Relaxed structures from a DFT study of interstitial H near the interface of HfO2/SiO2 on Si(001)

They can include metastable forms and reference structures, such as a clean host or a free molecule. Learned potentials proposed many of the starting structures, and made any amorphous part.

A periodic cell (H9Hf66O260Si244, net moment 1 μB), relaxed in HSE06:
579
Lattice="10.8885 10.8885 0 -10.8885 10.8885 0 1.0762 -0.3654 37.9438" pbc="T T T"
O 2.879 13.574 0.149
O -2.539 8.074 0.208
O -8.011 13.576 0.154
O -2.543 18.962 0.214
Si -1.406 9.235 0.265
Si -6.84 14.706 0.291
Si 4.048 14.705 0.288
Si -1.408 20.123 0.268
Si 1.613 1.696 0.418
Si 2.023 7.022 0.369
Si -6.763 9.355 0.425
Si 4.127 9.354 0.425
Si 1.614 12.584 0.415
Si 2.022 17.91 0.37
Si -3.666 6.943 0.496
Si -3.668 17.83 0.5
Si -1.693 3.539 0.618
Si -3.366 12.652 0.576
Si 7.522 12.653 0.575
Si -1.693 14.426 0.618
Si 0.264 8.115 1.543
Si 0.264 19.002 1.545
Si -8.042 10.906 1.618
Si 2.847 10.907 1.616
Si 3.04 5.427 1.713
Si -5.232 8.16 1.743
Si 5.653 8.159 1.748
Si -2.39 10.869 1.71
Si 8.496 10.871 1.712
Si -5.199 13.635 1.661
Si 5.689 13.635 1.659
Si 3.041 16.312 1.71
Si -2.562 5.351 1.798
Si -2.561 16.238 1.799
Si 0.119 2.728 1.853
Si 0.122 13.614 1.851
Si -1.08 6.757 2.988
Si -9.338 9.493 2.996
Si -3.833 9.533 3.042
Si 1.55 9.496 2.993
Si 7.053 9.535 3.045
Si -6.597 12.227 2.974
Si 4.29 12.229 2.973
Si -1.08 17.643 2.99
Si 1.579 4.122 3.063
Si -6.524 6.757 3.11
Si 4.36 6.762 3.12
Si 1.581 15.008 3.061
Si -1.087 1.254 3.184
Si -3.945 4.07 3.154
Si -1.083 12.14 3.182
Si -3.943 14.957 3.156
Si -2.521 2.668 4.427
Si 0.231 5.45 4.432
Si -7.949 8.14 4.37
Si -2.462 8.125 4.361
Si 2.931 8.151 4.378
Si -5.236 10.874 4.376
Si 5.648 10.878 4.377
Si -7.941 13.588 4.368
Si -2.516 13.553 4.426
Si 2.947 13.588 4.369
Si 0.235 16.335 4.431
Si -2.463 19.014 4.36
Si -5.228 5.428 4.526
Si -10.615 10.796 4.485
Si 0.277 10.796 4.486
Si -5.228 16.317 4.528
Si -6.574 9.489 5.742
Si -1.137 4.049 5.76
Si -3.811 6.793 5.789
Si 1.588 6.804 5.769
Si -1.13 9.455 5.784
Si 4.306 9.502 5.75
Si -9.263 12.217 5.773
Si -3.879 12.206 5.769
Si 1.627 12.217 5.776
Si 7.001 12.212 5.769
Si -6.617 14.927 5.79
Si -1.129 14.932 5.76
Si 4.272 14.928 5.791
Si -3.81 17.682 5.79
Si 1.6 17.683 5.765
Si -1.132 20.344 5.784
Si 0.231 2.684 7.115
Si -2.48 5.405 7.147
Si 2.929 5.428 7.121
Si -5.198 8.146 7.13
Si 5.683 8.149 7.122
Si -7.915 10.846 7.126
Si -2.498 10.84 7.107
Si 8.379 10.844 7.101
Si 2.972 10.863 7.147
Si -5.227 13.571 7.118
Si 0.237 13.569 7.124
Si 5.656 13.577 7.126
Si -2.47 16.291 7.14
Si 2.932 16.307 7.132
Si 0.24 19.003 7.135
Si 0.227 8.116 7.153
Si -1.154 1.319 8.459
Si -3.871 4.04 8.481
Si 1.58 4.067 8.47
Si -6.571 6.765 8.476
Si -1.127 6.761 8.517
Si 4.318 6.764 8.471
Si -9.295 9.483 8.476
Si -3.824 9.495 8.498
Si 1.593 9.485 8.484
Si 7.046 9.502 8.489
Si -6.546 12.195 8.477
Si -1.141 12.199 8.47
Si 4.335 12.224 8.508
Si -3.86 14.923 8.47
Si 1.589 14.941 8.491
Si -1.102 17.646 8.495
Si 2.974 2.697 9.775
Si -5.22 5.403 9.847
Si 5.679 5.397 9.829
Si -7.917 8.137 9.838
Si 2.974 8.135 9.838
Si 8.418 8.128 9.827
Si 0.201 10.817 9.831
Si 11.077 10.821 9.805
Si -5.17 10.861 9.847
Si -2.517 13.549 9.834
Si 2.976 13.604 9.848
Si 8.364 13.552 9.836
Si 0.222 5.396 9.863
Si -2.48 8.128 9.884
Si 5.706 10.87 9.855
Si 0.235 16.284 9.862
Si 1.581 1.33 11.046
Si 1.6 12.185 11.103
Si -1.19 4.043 11.177
Si 4.354 3.994 11.182
Si -3.882 6.773 11.207
Si 1.601 6.774 11.186
Si 7.052 6.766 11.158
Si -6.516 9.492 11.176
Si 4.362 9.494 11.183
Si 9.729 9.49 11.237
Si -1.177 14.927 11.169
Si 1.604 17.665 11.195
Si -1.124 9.479 11.281
Si -3.833 12.19 11.262
Si 7.043 12.203 11.267
Si 4.338 14.951 11.258
Si 0.187 2.607 12.403
Si -7.904 10.93 12.381
Si 0.198 13.499 12.408
Si 2.98 5.381 12.467
Si 5.756 8.15 12.54
Si 2.98 10.874 12.474
Si -2.522 16.302 12.547
Si -2.536 5.419 12.561
Si -5.196 8.14 12.611
Si 0.286 8.114 12.619
Si -5.185 13.559 12.629
Si 5.698 13.576 12.642
Si 2.98 16.364 12.585
Si 0.239 19.016 12.556
Si -2.53 10.798 12.677
Si 8.349 10.801 12.668
Si 1.546 3.997 13.669
Si 4.425 6.686 13.734
Si -9.207 9.564 13.721
Si 1.547 14.889 13.685
Si -1.148 6.772 13.92
Si 1.748 9.476 13.89
Si -6.594 12.163 13.907
Si -1.071 12.162 13.892
Si 4.31 12.171 13.929
Si 9.796 12.17 13.897
Si -1.138 17.659 13.906
Si -3.829 14.936 13.992
Si 7.025 14.971 14.013
Si 4.256 17.779 14.027
Si -3.875 9.44 14.124
Si 7.019 9.431 14.118
Si 2.634 2.484 15.038
Si 0.067 5.14 15.038
Si 0.063 16.024 15.046
Si 0.573 0.152 15.13
Si 2.637 13.371 15.051
Si -2.144 2.928 15.167
Si 5.892 5.689 15.248
Si -7.601 8.748 15.206
Si -5.777 10.365 15.21
Si 0.552 11.042 15.18
Si -2.127 13.794 15.17
Si -5.038 5.731 15.289
Si 5.19 10.435 15.265
Si -2.653 7.81 15.442
Si 8.252 7.801 15.432
O 1.579 1.357 15.569
O -1.014 4.032 15.636
Si 3.308 8.941 15.598
O 1.585 12.241 15.579
O -1.025 14.923 15.645
O -3.822 6.72 15.732
O 7.062 6.727 15.709
H 3.789 7.546 15.793
H 0.855 5.758 16.126
H 0.842 16.652 16.134
O 3.032 3.313 16.376
O 3.041 14.197 16.39
O -2.696 13.051 16.51
O 8.195 13.062 16.507
O 0.322 21.118 16.534
O 5.11 5.395 16.649
O 0.154 10.385 16.635
H -5.491 10.792 16.609
H 5.617 10.947 16.598
O 5.108 16.286 16.701
O 2.506 19.538 16.678
O -2.023 8.084 16.94
O -1.983 18.957 16.924
O 2.503 9.214 17.006
Si 1.294 20.249 17.518
Si 1.099 9.59 17.704
O -4.395 14.474 17.83
Si 2.584 3.393 17.926
Si 2.58 14.275 17.936
O 6.487 14.451 17.854
O -0.847 5.938 17.976
Si -3.028 13.622 17.986
Si 7.869 13.62 17.989
O -0.849 16.812 17.991
O 1.072 4.008 18.07
Si 5.317 4.664 18.07
O 1.072 14.896 18.072
Si 5.314 15.531 18.104
Si -1.136 7.518 18.184
O 0.278 8.292 18.195
Si -1.099 18.4 18.179
O 0.338 19.141 18.201
O -1.664 3.501 18.471
O -1.666 14.377 18.476
O 3.833 4.217 18.58
Si -0.386 4.519 18.632
O -8.234 12.805 18.552
O 2.634 12.789 18.554
O 3.831 15.081 18.61
Si -0.388 15.392 18.645
O -8.929 10.275 18.675
O 1.515 10.427 19.007
O 7.452 12.432 18.974
O -3.486 12.451 18.978
O -4.955 5.562 19.284
O 5.933 5.585 19.255
Si -8.838 11.666 19.505
O -1.9 7.753 19.625
O -1.872 18.666 19.611
Si 1.967 11.83 19.652
O 0.546 1.28 19.876
O -4.181 10.113 19.987
O 6.641 10.121 19.972
O 0.58 12.556 20.087
O -0.188 4.76 20.204
O -0.19 15.633 20.217
Si -3.337 11.488 20.253
Si 7.514 11.473 20.257
O 9.106 11.175 20.447
O -1.72 11.283 20.382
Si -4.53 5.216 20.808
Si -4.531 16.124 20.782
O -7.973 11.51 20.854
O 2.92 11.592 20.921
Si -0.514 1.059 21.048
O -3.088 4.571 21.101
Si -0.536 12.072 21.119
O -3.088 15.485 21.084
Si -1.704 8.015 21.217
Si -1.71 18.923 21.208
Hf -4.896 8.842 21.299
Hf 5.97 8.845 21.295
O -5.638 15.106 21.422
O -4.537 6.697 21.49
O 6.342 6.71 21.479
O 5.251 15.089 21.454
O -0.561 8.999 21.596
O 7.057 12.132 21.648
O -0.548 19.876 21.605
O 3.219 5.815 21.667
O -3.778 12.111 21.667
O 3.235 16.7 21.677
Hf -1.19 4.497 21.818
Hf -1.196 15.428 21.837
O -0.869 2.446 21.886
O -6.745 8.279 21.882
O 4.125 8.284 21.893
O -3.05 8.58 22.043
O 7.829 8.603 22.021
O -0.956 13.387 22.024
O -1.575 6.609 22.072
O -1.595 17.519 22.069
O 1.547 18.647 22.142
O 2.836 3.196 22.164
Si 3.863 4.424 22.187
O 1.528 7.761 22.152
O 2.823 14.101 22.224
Si 3.868 15.315 22.222
O 0.142 0.317 22.331
Si 2.985 7.242 22.373
O 0.084 11.236 22.359
Si 3.005 18.131 22.372
O -5.489 10.304 22.576
O 5.397 10.304 22.584
Hf -7.767 11.972 22.765
Hf 3.114 11.989 22.841
O 0.37 4.841 23.144
Hf 0.662 9.296 23.124
Hf 0.683 20.166 23.125
O 0.373 15.768 23.162
Hf -3.328 6.669 23.316
Hf 7.55 6.679 23.317
O -8.31 10.009 23.281
O 2.56 10.012 23.291
Hf -4.328 11.773 23.545
Hf 6.56 11.779 23.537
O -6.016 12.866 23.574
O 4.885 12.888 23.601
O 1.57 1.864 23.713
O 1.54 12.763 23.747
O 3.817 4.652 23.842
O -4.436 5.051 23.833
O -4.443 15.944 23.822
Hf -0.468 1.585 23.944
O -2.05 4.901 23.942
O 3.821 15.558 23.871
O 3.322 7.257 24.044
O -5.023 7.649 24.041
O 5.856 7.65 24.041
Hf -0.492 12.482 24.011
O 8.39 12.914 24.003
O -2.06 15.8 23.95
O 3.329 18.158 24.046
Hf -6.464 9.239 24.125
Hf 4.419 9.235 24.119
O -2.522 12.9 24.066
Hf 1.826 3.873 24.172
Hf 1.819 14.776 24.191
Hf -0.483 6.077 24.719
O 0.549 7.875 24.653
O -0.267 10.639 24.748
O 10.622 10.656 24.732
Hf -0.489 16.967 24.74
O 0.551 18.761 24.659
O -2.186 7.473 24.78
O -2.191 18.365 24.784
O -4.682 10.187 24.897
O 6.191 10.195 24.902
Hf 5.018 5.959 24.99
Hf -3.421 14.542 25.024
Hf 7.488 14.537 25.017
Hf 5.033 16.859 25
O -7.191 11.257 25.073
O 3.687 11.278 25.065
O 0.098 3.1 25.255
O 0.092 14.024 25.284
O 1.354 5.528 25.447
O 6.567 12.603 25.543
O 1.353 16.424 25.474
O -4.357 12.6 25.551
Hf -6.378 13.11 25.715
Hf 4.53 13.127 25.734
O 2.689 3.051 25.89
O 2.7 13.937 25.9
O -5.333 14.938 25.928
O 5.576 14.942 25.94
Hf 2.132 7.359 26.003
O -7.192 8.815 26.029
O 3.687 8.819 26.019
Hf 2.14 18.249 26.01
O -4.205 6.306 26.339
O 6.676 6.299 26.333
O 3.731 6.069 26.506
O -2.302 9.799 26.527
O 8.594 9.8 26.522
O 3.738 16.957 26.512
O -1.114 6.036 26.6
O -1.131 16.919 26.615
Hf -2.603 7.613 26.782
Hf 8.278 7.614 26.788
Hf -0.382 10.454 26.797
Hf 10.512 10.465 26.786
Hf -4.086 10.673 26.762
Hf 6.809 10.676 26.759
O 1.443 0.808 26.855
O -2.914 3.788 26.914
O 1.264 9.155 26.875
Hf -7.885 10.503 26.919
Hf 3.001 10.509 26.911
O 1.438 11.698 26.86
O -2.928 14.674 26.918
O 1.262 20.042 26.875
O -0.972 1.492 27.046
O -0.979 12.376 27.032
Hf 0.92 2.744 27.155
Hf 0.923 13.636 27.171
O -6.222 11.817 27.359
O 4.682 11.807 27.352
O -4.401 8.85 27.567
O 6.494 8.851 27.566
Hf -4.391 4.944 27.901
Hf -4.4 15.838 27.903
O -0.928 7.97 28.02
O -0.937 18.848 28.031
O 1.917 6.93 28.063
O 1.934 17.83 28.072
O -0.515 3.946 28.202
O -3.643 12.052 28.189
O 7.251 12.055 28.189
O -0.523 14.831 28.21
O 2.227 3.814 28.317
O 2.227 14.711 28.325
Hf -2.035 13.412 28.379
Hf 8.86 13.418 28.384
Hf 3.354 5.502 28.488
O -2.873 6.201 28.547
O -5.995 14.592 28.47
O 4.898 14.581 28.461
Hf 3.36 16.395 28.493
O -2.89 17.092 28.556
Hf -0.942 5.89 28.74
O 5.194 6.426 28.846
Hf -0.957 16.774 28.753
O -5.684 6.419 28.85
O -8.135 9.747 28.879
O 2.761 9.745 28.871
O -0.279 10.359 28.875
O 10.608 10.358 28.867
Hf 0.819 8.54 28.977
Hf 0.811 19.426 28.977
Hf -5.308 12.796 29.206
Hf 5.587 12.792 29.21
O 0.911 1.896 29.362
Hf -5.129 8.357 29.397
Hf 5.758 8.359 29.395
O 0.915 12.787 29.361
O -3.604 14.379 29.414
O 7.286 14.382 29.415
O -5.497 10.506 29.65
O 5.393 10.507 29.653
O -7.17 12.42 29.906
O 3.72 12.418 29.901
O 0.163 6.964 30.11
O 0.163 17.844 30.112
Hf 2.347 2.998 30.199
Hf 2.353 13.887 30.204
O -1.631 12.782 30.266
O 9.256 12.782 30.269
O 2.881 5.131 30.373
O -3.52 8.233 30.381
O 7.364 8.232 30.384
O 2.895 16.017 30.379
Hf -7.29 10.389 30.527
Hf 3.596 10.388 30.525
Hf -0.003 11.402 30.585
Hf 10.883 11.397 30.582
O -1.352 4.662 30.768
O -1.357 15.552 30.773
O -6.483 8.504 30.9
O 4.404 8.505 30.899
O 0.9 9.381 30.884
O 0.886 20.265 30.883
O -5.04 13.394 31.248
O 5.849 13.398 31.249
Hf -2.969 14.146 31.402
Hf 7.923 14.148 31.404
O 1.932 0.86 31.607
O 1.936 11.754 31.607
O 1.063 3.704 31.668
O 1.061 14.596 31.664
Si -3.178 8.427 31.945
Si 7.707 8.426 31.948
Si -0.307 4.509 31.978
Si -0.309 15.398 31.98
O 3.512 3.41 32.057
O -3.819 4.938 32.096
Hf 0.27 7.882 32.14
O 3.509 14.295 32.064
O -3.821 15.825 32.097
Hf 0.266 18.768 32.142
O -1.718 7.868 32.198
O -1.722 18.753 32.2
O 2.398 7.231 32.261
O -3.426 9.972 32.322
O 7.46 9.971 32.325
O -1.012 11.003 32.276
O 9.874 11.002 32.274
O 2.396 18.119 32.262
Hf 2.516 5.206 32.457
Si -6.067 13.498 32.514
Si 4.823 13.499 32.516
Hf 2.514 16.094 32.459
O 0.353 5.83 32.614
O -3.072 12.614 32.638
O 7.815 12.614 32.638
O 0.351 16.717 32.619
O -7.685 9.854 32.701
O 3.204 9.855 32.7
O -4.378 7.607 32.767
O 6.507 7.606 32.77
Si -2.479 11.153 32.927
Si 8.409 11.153 32.927
O -6.653 12.022 32.876
O 4.241 12.02 32.878
O 4.732 5.971 32.952
Hf -6.834 7.97 32.965
Hf 4.055 7.971 32.965
Si -8.159 11.374 32.994
Si 2.733 11.376 32.994
O 4.734 16.86 32.953
O -1.102 3.599 33.095
Si -4.507 5.958 33.105
Si 6.379 5.956 33.106
O -1.1 14.486 33.096
O 0.295 8.715 33.938
O -5.465 14.196 33.857
O 5.426 14.197 33.858
O 0.291 19.603 33.94
O 1.913 0.785 34.316
O 1.914 11.675 34.314
O 2.443 5.216 34.416
O 2.444 16.104 34.417
O -3.699 5.851 34.517
O -2.619 10.962 34.548
O 8.269 10.962 34.548
O -3.701 16.738 34.519
Si -0.894 3.436 34.752
O 3.419 7.631 34.821
Si -0.894 14.324 34.754
O 3.417 18.52 34.821
O 0.628 2.88 35.105
O 0.628 13.77 35.106
O 3.488 2.519 35.345
O -1.256 4.905 35.304
O -1.624 7.455 35.257
O -2.084 13.389 35.274
O 3.489 13.409 35.344
O 8.803 13.391 35.273
O -1.258 15.792 35.306
O -1.627 18.342 35.259
Si 2.451 6.463 35.439
Si -0.131 8.131 35.369
Si -5.776 13.668 35.383
Si 5.113 13.669 35.383
Si 2.45 17.351 35.44
Si -0.134 19.018 35.371
Si 1.958 1.942 35.459
Si -2.403 6.056 35.485
O -4.68 12.452 35.517
O 6.208 12.452 35.518
Si 1.959 12.832 35.458
Si -2.405 16.943 35.488
Si -3.069 12.128 35.567
Si 7.82 12.129 35.567
O 0.945 6.983 35.73
O 0.943 17.87 35.73
O -0.079 9.203 36.617
O -5.448 14.662 36.634
O 5.441 14.664 36.632
O -0.081 20.089 36.62
O 1.88 1.235 36.914
O 2.875 5.888 36.899
O 1.88 12.122 36.912
O 2.874 16.777 36.9
O -3.025 5.985 36.981
O -3.027 16.873 36.984
O -2.736 11.664 37.067
O 8.154 11.665 37.066
H -0.142 3.599 37.231
H -5.041 9.562 37.157
H 5.851 9.56 37.159
H -0.142 14.488 37.232
O -6.769 7.858 37.899
O 4.12 7.858 37.898
